Relaxed structures: R-3 ZnGeO3(0001) on R-3c Al2O3(0001)

1 cell of ZnGeO3(0001) on 1 of Al2O3(0001), with [11-20] along [1-210]; the film is strained by −4.4% and −4.4% in the plane and +3.5% along its normal. The learned potential PET-MAD placed the film on the substrate, for up to three pairs of terminations. DFT then relaxed up to 6 Å on each side of the interface, with the rest of the substrate held and the rest of the film rigid, and the same atoms of each slab alone.

The strained slab of R-3 ZnGeO3(0001) alone (8 Ge, 24 O and 8 Zn atoms), relaxed in r2SCAN+rVV10:
40
Lattice="4.7491 0 0 -2.3745 4.1128 0 0 0 30.72" pbc="T T F"
Zn 2.378 1.374 6.709
O 0.584 1.399 7.119
O -1.453 2.915 7.119
O 0.878 3.921 7.119
Ge 0.003 0.003 8.13
Ge 0.003 2.745 8.272
O -0.646 1.335 9.295
O 1.549 2.888 9.295
O -0.893 4.012 9.295
Zn 2.378 1.374 10.228
Zn 0.003 0.004 10.986
O 3.016 0.062 11.897
O 0.922 1.478 11.899
O 3.196 2.586 11.898
Ge 0.004 2.746 12.846
Ge 2.378 1.375 13.118
O -0.815 1.537 14.065
O 1.46 2.642 14.066
O -0.632 4.059 14.067
Zn 0.004 0.004 14.973
Zn 0.004 2.747 15.745
O 3.297 0.107 16.655
O 0.822 1.215 16.654
O 3.016 2.804 16.653
Ge 2.378 1.375 17.602
Ge 0.004 0.004 17.873
O 1.56 0.167 18.82
O 3.834 1.271 18.821
O 1.743 2.688 18.823
Zn 0.005 2.746 19.742
Zn 2.38 1.378 20.478
O 0.659 1.418 21.422
O -1.474 2.847 21.423
O 0.83 3.981 21.423
Ge 0.005 0.007 22.441
Ge 0.005 2.749 22.59
O -0.571 1.352 23.598
O 1.503 2.947 23.597
O -0.916 3.948 23.598
Zn 2.381 1.378 23.991
